MgAgGaSe2S (P1)

MgAgGaSe2S was modelled from MgAgGaSe3 (Cm; itself a constructed crystal) by replacing 33.3% of the Se by S in an ordered pattern.

HSE06: hybrid DFT (our DFT code), gave the structure
r2SCAN: meta-GGA DFT (our DFT code), relaxed for itself
PET-OMat-S: machine-learned potential, relaxed for itself

Computing times, on virtual CPUs of a shared AMD EPYC server
Method | k-points | One run
HSE06 (our DFT code) | 3×3×3 | 2.1 min on 2 CPUs
r2SCAN (our DFT code) | 4×4×4 | 3.9 min on 1 CPU
r2SCAN+D3(BJ) (our DFT code) | 4×4×4 | 92 s on 1 CPU
PET-OMat-S | n/a | under 1 s on 1 CPU
One run is the wall time to compute the 12-atom cell from scratch, at fixed geometry with those k-points, plus any analysis of its bands, orbitals and charges, which differs between methods. Semilocal runs correct the energies, forces and stresses of HSE06 (our DFT code) for a coarse k-mesh, and a single run's time leaves them out.

The formation energy's elemental references include the S8 molecule. The HSE06 k-mesh is coarse, which can put its gap about 0.05 eV off.

Triclinic, P1 (No. 1), with a = 7.089 Å, b = 7.091 Å, c = 7.184 Å, α = 100.9°, β = 100.7°, γ = 119.1°
Mg (0.330, 0.660, 0.989), (0.841, 0.181, 0.504)
Ga (0.648, 0.333, 0.010), (0.152, 0.822, 0.513)
Se (0.033, 0.691, 0.140), (0.526, 0.192, 0.638), (0.883, 0.880, 0.616), (0.695, 0.057, 0.123)
S (0.396, 0.394, 0.109), (0.193, 0.558, 0.624)
Ag (0.018, 0.017, 0.014), (0.474, 0.492, 0.488)

At 0 K, HSE06 finds no imaginary vibration at the zone centre. Its HSE06 energy of mixing from MgAgGaSe3 and MgAgGaS3 in the Cm structure is −4 meV/atom.

Band gap (eV): HSE06 gives 1.60, r2SCAN gives 1.05
Formation energy (eV/atom): HSE06 gives −0.870, r2SCAN gives −0.875, PET-OMat-S gives −0.734
Volume per atom (Å³): HSE06 gives 24.43, r2SCAN gives 24.23, PET-OMat-S gives 24.95
Bulk modulus (GPa): PET-OMat-S gives 49

optPBE-vdW typically makes a semiconductor's gap 1.0 eV too narrow. OptPBE-vdW in the program VASP disagrees on the band gap, giving 0.50 eV. PBEsol in our DFT code disagrees on the band gap, giving 0.50 eV.